Relaxed point defects in Sc5Sb3 (P63/mcm)

Each is one defect in a periodic cell, named by the atoms that it adds and removes. Nearby atoms may have rearranged, and its site needn't be the most stable one. Unless it was free, the lattice is the bulk crystal's, which may come from another functional.

One Sc vacancy (Sb18Sc29, net moment 5.6 μB), relaxed in r2SCAN:
47
Lattice="8.4529 0 -5.9142 -4.2264 7.3204 -5.9142 4.2264 7.3204 5.9142" pbc="T T T"
Sb 6.817 2.841 -7.371
Sc 5.268 5.527 -7.402
Sb -0.962 7.321 -7.391
Sc 2.147 7.327 -7.385
Sc 5.282 9.126 -7.399
Sb 6.805 11.819 -7.41
Sc 0 4.88 -5.902
Sc 0.011 9.754 -5.914
Sb 5.869 4.483 -4.458
Sb 9.401 7.317 -4.458
Sc 7.42 1.799 -4.427
Sb 1.619 2.838 -4.418
Sc 3.191 5.504 -4.429
Sc -2.135 7.332 -4.429
Sb 0.959 7.304 -4.418
Sc 6.301 7.315 -4.427
Sc 3.181 9.118 -4.443
Sb 5.859 10.148 -4.438
Sb 1.632 11.814 -4.438
Sc 7.419 12.837 -4.443
Sc 8.453 4.88 -3.094
Sc 4.226 2.455 -2.957
Sc -0.013 9.753 -2.957
Sc 8.466 9.753 -2.957
Sc 4.226 12.201 -2.957
Sc 0 4.88 -2.82
Sc 1.033 1.799 -1.488
Sb 6.834 2.838 -1.496
Sb 2.584 4.483 -1.457
Sc 5.262 5.504 -1.485
Sb -0.948 7.317 -1.457
Sc 2.152 7.315 -1.488
Sb 7.494 7.304 -1.496
Sc 10.588 7.332 -1.485
Sc 5.272 9.118 -1.471
Sb 2.594 10.148 -1.477
Sb 6.821 11.814 -1.477
Sc 1.034 12.837 -1.471
Sc 8.453 4.88 -0.012
Sc 0 9.773 0
Sc 8.442 9.754 0
Sb 1.636 2.841 1.457
Sc 3.185 5.527 1.488
Sc 6.306 7.327 1.471
Sb 9.415 7.321 1.477
Sc 3.171 9.126 1.485
Sb 1.648 11.819 1.496

One Sb vacancy (Sb17Sc30, net moment 10.8 μB), relaxed in r2SCAN:
47
Lattice="8.4529 0 -5.9142 -4.2264 7.3204 -5.9142 4.2264 7.3204 5.9142" pbc="T T T"
Sc 2.181 7.32 -7.465
Sb 6.823 2.838 -7.403
Sc 5.27 5.524 -7.396
Sc 5.27 9.117 -7.396
Sb 6.823 11.803 -7.403
Sb -0.922 7.32 -7.314
Sc 0.032 4.928 -5.901
Sc 8.437 4.887 -5.916
Sc 0.032 9.713 -5.901
Sc 8.437 9.754 -5.916
Sc 7.407 1.819 -4.449
Sb 1.633 2.835 -4.435
Sb 5.817 4.507 -4.437
Sc 3.104 5.626 -4.433
Sc -2.187 7.32 -4.437
Sc 6.312 7.32 -4.45
Sb 9.407 7.32 -4.428
Sc 3.104 9.015 -4.433
Sb 5.817 10.134 -4.437
Sb 1.633 11.806 -4.435
Sc 7.407 12.822 -4.449
Sc 4.215 2.436 -2.952
Sc 0.033 4.923 -2.963
Sc 8.439 4.878 -2.96
Sc 0.033 9.718 -2.963
Sc 8.439 9.763 -2.96
Sc 4.215 12.205 -2.952
Sb -0.918 7.32 -1.559
Sc 1.045 1.804 -1.483
Sb 6.818 2.822 -1.489
Sb 2.598 4.487 -1.458
Sc 5.272 5.509 -1.473
Sb 7.49 7.32 -1.48
Sc 10.596 7.32 -1.48
Sc 5.272 9.132 -1.473
Sb 2.598 10.154 -1.458
Sb 6.818 11.819 -1.489
Sc 1.045 12.837 -1.483
Sc 2.184 7.32 -1.413
Sc 8.445 4.872 -0.01
Sc 8.445 9.769 -0.01
Sb 1.642 2.832 1.477
Sc 3.184 5.514 1.488
Sc 6.313 7.32 1.493
Sb 9.41 7.32 1.466
Sc 3.184 9.127 1.488
Sb 1.642 11.809 1.477
